Relaxed crystal structures

Bi3In5Se12 (Ia-3d), relaxed in HSEsol:
{"group": "Ia-3d", "cell": {"a": 16.343}, "sites": [["Bi", "24c", 0.125, 0, 0.25], ["In", "16a", 0, 0, 0], ["In", "24d", 0.375, 0, 0.25], ["Se", "96h", 0.0228, 0.0641, 0.6512]]}

TlBi11In20Se48 (F222), relaxed in HSEsol:
{"group": "F222", "cell": {"a": 16.595, "b": 22.886, "c": 23.591}, "sites": [["Tl", "4a", 0, 0, 0], ["Bi", "4b", 0, 0, 0.5], ["Bi", "4c", 0.25, 0.25, 0.25], ["Bi", "4d", 0.25, 0.25, 0.75], ["Bi", "16k", 0.1034, 0.1953, 0.9208], ["Bi", "16k", 0.1505, 0.0521, 0.3244], ["In", "8e", 0.228, 0, 0], ["In", "8j", 0.017, 0.25, 0.25], ["In", "16k", 0.1211, 0.1796, 0.4431], ["In", "16k", 0.1222, 0.1287, 0.1266], ["In", "16k", 0.1246, 0.1246, 0.6209], ["In", "16k", 0.1336, 0.0719, 0.8026], ["Se", "16k", 0.024, 0.0972, 0.4176], ["Se", "16k", 0.0309, 0.0889, 0.8818], ["Se", "16k", 0.0614, 0.2166, 0.0618], ["Se", "16k", 0.0711, 0.0593, 0.7058], ["Se", "16k", 0.0922, 0.2316, 0.6742], ["Se", "16k", 0.1135, 0.1657, 0.2346], ["Se", "16k", 0.1249, 0.0801, 0.0197], ["Se", "16k", 0.1611, 0.0162, 0.5751], ["Se", "16k", 0.1849, 0.0342, 0.1886], ["Se", "16k", 0.1865, 0.188, 0.5397], ["Se", "16k", 0.2247, 0.1669, 0.3622], ["Se", "16k", 0.2296, 0.1527, 0.832]]}

Bi12In20PoSe47 (P1), relaxed in HSEsol:
{"group": "P1", "cell": {"a": 14.357, "b": 14.721, "c": 14.316, "alpha": 108.94, "beta": 109.94, "gamma": 110.69}, "sites": [["Bi", "1a", 0.125, 0.875, 0.75], ["Bi", "1a", 0.8207, 0.1832, 0.2453], ["Bi", "1a", 0.088, 0.8014, 0.3702], ["Bi", "1a", 0.8608, 0.2781, 0.6132], ["Bi", "1a", 0.3059, 0.6165, 0.2261], ["Bi", "1a", 0.6239, 0.4234, 0.8022], ["Bi", "1a", 0.3227, 0.2886, 0.1661], ["Bi", "1a", 0.615, 0.7932, 0.8428], ["Bi", "1a", 0.7334, 0.6933, 0.3625], ["Bi", "1a", 0.2497, 0.3674, 0.6493], ["Bi", "1a", 0.242, 0.8774, 0.1183], ["Bi", "1a", 0.6822, 0.1164, 0.8327], ["In", "1a", -0.0253, 0.0261, 0.0105], ["In", "1a", -0.0235, 0.0411, 0.5204], ["In", "1a", 0.4641, 0.0195, 0.49], ["In", "1a", 0.4943, 0.5424, 0.5158], ["In", "1a", -0.0385, 0.537, 0.5083], ["In", "1a", 0.4802, 0.056, 0.0448], ["In", "1a", 0.4714, 0.5314, 0.0096], ["In", "1a", -0.038, 0.5162, -0.0063], ["In", "1a", 0.3486, 0.1284, 0.7576], ["In", "1a", 0.6081, 0.9224, 0.2514], ["In", "1a", 0.3555, 0.7889, 0.6128], ["In", "1a", 0.5778, 0.2637, 0.3892], ["In", "1a", 0.0763, 0.3669, 0.2366], ["In", "1a", 0.8735, 0.6871, 0.7761], ["In", "1a", 0.0825, 0.2868, 0.8922], ["In", "1a", 0.8493, 0.7683, 0.1078], ["In", "1a", 0.7262, 0.4319, 0.1464], ["In", "1a", 0.2223, 0.6277, 0.8702], ["In", "1a", 0.2573, 0.171, 0.4097], ["In", "1a", 0.6996, 0.8766, 0.5992], ["Po", "1a", 0.0714, 0.4088, 0.4423], ["Se", "1a", 0.8863, 0.6672, 0.5952], ["Se", "1a", 0.9093, 0.3129, 0.8454], ["Se", "1a", 0.012, 0.7271, 0.136], ["Se", "1a", 0.3829, 0.3302, 0.808], ["Se", "1a", 0.5905, 0.7306, 0.2104], ["Se", "1a", 0.5114, 0.9462, 0.822], ["Se", "1a", 0.4028, 0.1095, 0.1848], ["Se", "1a", 0.9002, 0.1763, 0.0762], ["Se", "1a", 0.0447, 0.8826, 0.9392], ["Se", "1a", 0.4064, 0.6399, 0.6229], ["Se", "1a", 0.5451, 0.4212, 0.383], ["Se", "1a", 0.5046, 0.1459, 0.7075], ["Se", "1a", 0.4382, 0.896, 0.2827], ["Se", "1a", 0.0647, 0.2506, 0.6942], ["Se", "1a", 0.9012, 0.8377, 0.3215], ["Se", "1a", 0.6412, 0.6037, 0.9583], ["Se", "1a", 0.2935, 0.4497, 0.0489], ["Se", "1a", 0.0929, 0.1567, 0.4494], ["Se", "1a", 0.8786, 0.9056, 0.5826], ["Se", "1a", 0.6153, 0.2326, 0.5573], ["Se", "1a", 0.3199, 0.8056, 0.4368], ["Se", "1a", 0.6788, 0.2278, 0.0983], ["Se", "1a", 0.2757, 0.8367, 0.9345], ["Se", "1a", 0.8423, 0.926, 0.0782], ["Se", "1a", 0.0977, 0.1382, 0.9382], ["Se", "1a", 0.7537, 0.3945, 0.9715], ["Se", "1a", 0.178, 0.6424, 0.0349], ["Se", "1a", 0.7803, 0.32, 0.4109], ["Se", "1a", 0.1816, 0.7265, 0.6473], ["Se", "1a", 0.4091, 0.375, 0.5699], ["Se", "1a", 0.5586, 0.6783, 0.4316], ["Se", "1a", 0.664, 0.0368, 0.617], ["Se", "1a", 0.2585, 0.9921, 0.3704], ["Se", "1a", 0.6669, 0.6411, 0.7311], ["Se", "1a", 0.293, 0.4517, 0.2984], ["Se", "1a", 0.0155, 0.5034, 0.6946], ["Se", "1a", 0.9095, 0.5915, 0.3415], ["Se", "1a", 0.6008, 0.9623, 0.0882], ["Se", "1a", 0.3378, 0.0965, 0.9186], ["Se", "1a", 0.7632, 0.9422, 0.8126], ["Se", "1a", 0.1762, 0.1712, 0.2198], ["Se", "1a", 0.814, 0.0827, 0.4125], ["Se", "1a", 0.1389, 0.9698, 0.6001], ["Se", "1a", 0.3882, 0.6037, 0.8717], ["Se", "1a", 0.5631, 0.4634, 0.1494], ["Se", "1a", 0.8332, 0.5175, 0.8082], ["Se", "1a", 0.0853, 0.5257, 0.1899]]}

Bi11In20AsSe48 (F222), relaxed in HSEsol:
{"group": "F222", "cell": {"a": 16.59, "b": 22.793, "c": 23.46}, "sites": [["Bi", "4a", 0, 0, 0], ["Bi", "4b", 0, 0, 0.5], ["Bi", "4c", 0.25, 0.25, 0.25], ["Bi", "16k", 0.1025, 0.1967, 0.0741], ["Bi", "16k", 0.1465, 0.055, 0.6745], ["In", "8e", 0.234, 0, 0], ["In", "8j", 0.5215, 0.25, 0.25], ["In", "16k", 0.118, 0.1791, 0.5551], ["In", "16k", 0.1249, 0.1253, 0.3727], ["In", "16k", 0.1291, 0.0697, 0.192], ["In", "16k", 0.1286, 0.1253, 0.8763], ["As", "4d", 0.25, 0.25, 0.75], ["Se", "16k", 0.0213, 0.0976, 0.5826], ["Se", "16k", 0.0246, 0.083, 0.1119], ["Se", "16k", 0.0627, 0.2156, 0.939], ["Se", "16k", 0.0662, 0.0604, 0.2899], ["Se", "16k", 0.0898, 0.2334, 0.3254], ["Se", "16k", 0.1258, 0.1709, 0.7691], ["Se", "16k", 0.138, 0.0847, 0.9841], ["Se", "16k", 0.1576, 0.0169, 0.4231], ["Se", "16k", 0.1808, 0.1902, 0.4575], ["Se", "16k", 0.1881, 0.0346, 0.8121], ["Se", "16k", 0.2191, 0.1669, 0.6366], ["Se", "16k", 0.2264, 0.1524, 0.1673]]}

Bi11In20AlSe48 (F222), relaxed in HSEsol:
{"group": "F222", "cell": {"a": 16.502, "b": 22.886, "c": 23.718}, "sites": [["Bi", "4a", 0, 0, 0], ["Bi", "4b", 0, 0, 0.5], ["Bi", "4c", 0.25, 0.25, 0.25], ["Bi", "16k", 0.0984, 0.1978, 0.0759], ["Bi", "16k", 0.1471, 0.0547, 0.6688], ["In", "8e", 0.2323, 0, 0], ["In", "8j", 0.5284, 0.25, 0.25], ["In", "16k", 0.1143, 0.1776, 0.55], ["In", "16k", 0.1247, 0.1263, 0.3696], ["In", "16k", 0.1283, 0.0701, 0.1935], ["In", "16k", 0.1308, 0.1219, 0.8778], ["Al", "4d", 0.25, 0.25, 0.75], ["Se", "16k", 0.0193, 0.0968, 0.5812], ["Se", "16k", 0.0238, 0.0839, 0.1132], ["Se", "16k", 0.0621, 0.0628, 0.2896], ["Se", "16k", 0.066, 0.2158, 0.9395], ["Se", "16k", 0.0854, 0.2344, 0.3241], ["Se", "16k", 0.1362, 0.0848, 0.9854], ["Se", "16k", 0.1402, 0.177, 0.7732], ["Se", "16k", 0.1589, 0.0189, 0.424], ["Se", "16k", 0.1787, 0.1906, 0.4543], ["Se", "16k", 0.1874, 0.0341, 0.8114], ["Se", "16k", 0.2156, 0.1606, 0.6296], ["Se", "16k", 0.2258, 0.153, 0.1685]]}

Bi11In20GaSe48 (F222), relaxed in HSEsol:
{"group": "F222", "cell": {"a": 16.501, "b": 22.908, "c": 23.738}, "sites": [["Bi", "4a", 0, 0, 0], ["Bi", "4b", 0, 0, 0.5], ["Bi", "4c", 0.25, 0.25, 0.25], ["Bi", "16k", 0.0979, 0.198, 0.0758], ["Bi", "16k", 0.1472, 0.0543, 0.6684], ["In", "8e", 0.2323, 0, 0], ["In", "8j", 0.5283, 0.25, 0.25], ["In", "16k", 0.1142, 0.1774, 0.5498], ["In", "16k", 0.1247, 0.1264, 0.3693], ["In", "16k", 0.1281, 0.0702, 0.1936], ["In", "16k", 0.1306, 0.1213, 0.878], ["Ga", "4d", 0.25, 0.25, 0.75], ["Se", "16k", 0.0192, 0.0967, 0.5811], ["Se", "16k", 0.024, 0.0839, 0.1131], ["Se", "16k", 0.0614, 0.0633, 0.2894], ["Se", "16k", 0.0664, 0.216, 0.9396], ["Se", "16k", 0.0854, 0.2345, 0.3241], ["Se", "16k", 0.1361, 0.0847, 0.9855], ["Se", "16k", 0.1397, 0.1767, 0.7737], ["Se", "16k", 0.1589, 0.0192, 0.4242], ["Se", "16k", 0.1784, 0.1907, 0.4542], ["Se", "16k", 0.1873, 0.0339, 0.8114], ["Se", "16k", 0.2156, 0.1595, 0.6292], ["Se", "16k", 0.2257, 0.153, 0.1685]]}

Bi12In20TeSe47 (P1), relaxed in HSEsol:
{"group": "P1", "cell": {"a": 14.244, "b": 14.577, "c": 14.215, "alpha": 110.3, "beta": 106.54, "gamma": 110.79}, "sites": [["Bi", "1a", 0.125, 0.875, 0.75], ["Bi", "1a", 0.9228, 0.0865, 0.2654], ["Bi", "1a", 0.1689, 0.7882, 0.402], ["Bi", "1a", 0.8683, 0.1773, 0.598], ["Bi", "1a", 0.3578, 0.5695, 0.1957], ["Bi", "1a", 0.6865, 0.3959, 0.8095], ["Bi", "1a", 0.3593, 0.2354, 0.1009], ["Bi", "1a", 0.6228, 0.7521, 0.8574], ["Bi", "1a", 0.7931, 0.598, 0.4197], ["Bi", "1a", 0.2885, 0.413, 0.6202], ["Bi", "1a", 0.3279, 0.8931, 0.1627], ["Bi", "1a", 0.733, 0.1102, 0.8649], ["In", "1a", 0.0202, -0.0132, 0.0169], ["In", "1a", 0.0352, -0.0037, 0.5146], ["In", "1a", 0.5216, -0.0151, 0.5058], ["In", "1a", 0.5507, 0.4819, 0.5087], ["In", "1a", 0.0357, 0.495, 0.521], ["In", "1a", 0.5256, -0.0013, 0.0208], ["In", "1a", 0.5481, 0.4969, 0.0141], ["In", "1a", 0.0235, 0.4864, 0.005], ["In", "1a", 0.4097, 0.1348, 0.7893], ["In", "1a", 0.6339, 0.8494, 0.2245], ["In", "1a", 0.3784, 0.7483, 0.6201], ["In", "1a", 0.678, 0.2357, 0.4028], ["In", "1a", 0.1639, 0.3493, 0.2503], ["In", "1a", 0.8856, 0.6324, 0.7753], ["In", "1a", 0.1154, 0.2338, 0.8646], ["In", "1a", 0.929, 0.7447, 0.1547], ["In", "1a", 0.7425, 0.3595, 0.1292], ["In", "1a", 0.303, 0.6269, 0.8892], ["In", "1a", 0.2772, 0.1309, 0.3709], ["In", "1a", 0.7689, 0.8478, 0.6445], ["Te", "1a", -0.0583, 0.5195, 0.3266], ["Se", "1a", 0.9402, 0.6199, 0.6128], ["Se", "1a", 0.9539, 0.2703, 0.859], ["Se", "1a", 0.0879, 0.7033, 0.1565], ["Se", "1a", 0.4522, 0.3259, 0.8083], ["Se", "1a", 0.5956, 0.6595, 0.2049], ["Se", "1a", 0.5434, 0.898, 0.8207], ["Se", "1a", 0.5012, 0.0939, 0.2065], ["Se", "1a", 0.9874, 0.1562, 0.1149], ["Se", "1a", 0.0592, 0.8253, 0.9138], ["Se", "1a", 0.4412, 0.6022, 0.6256], ["Se", "1a", 0.6406, 0.3935, 0.3899], ["Se", "1a", 0.5547, 0.1088, 0.7237], ["Se", "1a", 0.4843, 0.86, 0.2888], ["Se", "1a", 0.0922, 0.1981, 0.6682], ["Se", "1a", 0.9535, 0.7883, 0.3526], ["Se", "1a", 0.7313, 0.5877, 0.988], ["Se", "1a", 0.3243, 0.3845, 0.0145], ["Se", "1a", 0.1203, 0.1279, 0.4273], ["Se", "1a", 0.9388, 0.8676, 0.6044], ["Se", "1a", 0.6594, 0.1951, 0.5593], ["Se", "1a", 0.3812, 0.7761, 0.4532], ["Se", "1a", 0.7209, 0.1651, 0.0745], ["Se", "1a", 0.3261, 0.8229, 0.9481], ["Se", "1a", 0.8992, 0.8899, 0.1063], ["Se", "1a", 0.1338, 0.0862, 0.9153], ["Se", "1a", 0.8047, 0.3606, 0.9742], ["Se", "1a", 0.2376, 0.6076, 0.0358], ["Se", "1a", 0.8767, 0.2745, 0.4374], ["Se", "1a", 0.1864, 0.7153, 0.6033], ["Se", "1a", 0.4326, 0.3232, 0.5396], ["Se", "1a", 0.623, 0.6529, 0.4735], ["Se", "1a", 0.7205, -0.002, 0.6216], ["Se", "1a", 0.3204, 0.9778, 0.3967], ["Se", "1a", 0.6821, 0.5774, 0.7309], ["Se", "1a", 0.3673, 0.4042, 0.2892], ["Se", "1a", 0.139, 0.4711, 0.6936], ["Se", "1a", 1.1368, 0.3871, 0.4284], ["Se", "1a", 0.6615, 0.9183, 0.0885], ["Se", "1a", 0.3816, 0.0651, 0.9252], ["Se", "1a", 0.8105, 0.916, 0.8492], ["Se", "1a", 0.2381, 0.0734, 0.168], ["Se", "1a", 0.8336, -0.0056, 0.4029], ["Se", "1a", 0.2127, 0.9768, 0.6158], ["Se", "1a", 0.4576, 0.5819, 0.8793], ["Se", "1a", 0.5937, 0.4097, 0.1462], ["Se", "1a", 0.9007, 0.4772, 0.8122], ["Se", "1a", 0.1473, 0.496, 0.1973]]}

Bi11In20SbSe48 (F222), relaxed in HSEsol:
{"group": "F222", "cell": {"a": 16.697, "b": 22.812, "c": 23.245}, "sites": [["Bi", "4a", 0, 0, 0], ["Bi", "4b", 0, 0, 0.5], ["Bi", "4c", 0.25, 0.25, 0.25], ["Bi", "16k", 0.105, 0.1971, 0.9277], ["Bi", "16k", 0.1454, 0.0532, 0.3218], ["In", "8e", 0.2352, 0, 0], ["In", "8j", 0.0145, 0.25, 0.25], ["In", "16k", 0.1203, 0.1804, 0.4404], ["In", "16k", 0.1246, 0.1249, 0.1251], ["In", "16k", 0.125, 0.1251, 0.6252], ["In", "16k", 0.1306, 0.0703, 0.8094], ["Sb", "4d", 0.25, 0.25, 0.75], ["Se", "16k", 0.0234, 0.0981, 0.416], ["Se", "16k", 0.0269, 0.0823, 0.8901], ["Se", "16k", 0.0607, 0.2157, 0.0623], ["Se", "16k", 0.0687, 0.0596, 0.7104], ["Se", "16k", 0.0949, 0.2327, 0.6738], ["Se", "16k", 0.1106, 0.1659, 0.2329], ["Se", "16k", 0.1391, 0.0841, 0.0174], ["Se", "16k", 0.1562, 0.0177, 0.5768], ["Se", "16k", 0.1816, 0.1901, 0.5397], ["Se", "16k", 0.1888, 0.0341, 0.188], ["Se", "16k", 0.2241, 0.1679, 0.3598], ["Se", "16k", 0.2274, 0.1532, 0.8324]]}

Bi11In20SbSe48 (F222), no spin, relaxed in HSEsol:
{"group": "F222", "cell": {"a": 16.679, "b": 22.831, "c": 23.249}, "sites": [["Bi", "4a", 0, 0, 0], ["Bi", "4b", 0, 0, 0.5], ["Bi", "4c", 0.25, 0.25, 0.25], ["Bi", "16k", 0.1048, 0.1967, 0.0718], ["Bi", "16k", 0.1449, 0.0536, 0.6784], ["In", "8e", 0.2358, 0, 0], ["In", "8j", 0.5154, 0.25, 0.25], ["In", "16k", 0.1203, 0.1805, 0.5596], ["In", "16k", 0.1249, 0.125, 0.3748], ["In", "16k", 0.1298, 0.0694, 0.1903], ["In", "16k", 0.1258, 0.1254, 0.8751], ["Sb", "4d", 0.25, 0.25, 0.75], ["Se", "16k", 0.0233, 0.0982, 0.5838], ["Se", "16k", 0.0258, 0.0822, 0.1099], ["Se", "16k", 0.0612, 0.2154, 0.9382], ["Se", "16k", 0.0685, 0.0596, 0.2895], ["Se", "16k", 0.0935, 0.2326, 0.3266], ["Se", "16k", 0.1133, 0.167, 0.7673], ["Se", "16k", 0.1396, 0.084, 0.9829], ["Se", "16k", 0.1558, 0.0173, 0.423], ["Se", "16k", 0.1813, 0.1903, 0.4602], ["Se", "16k", 0.189, 0.0346, 0.8121], ["Se", "16k", 0.2232, 0.1688, 0.6407], ["Se", "16k", 0.2267, 0.1519, 0.1662]]}
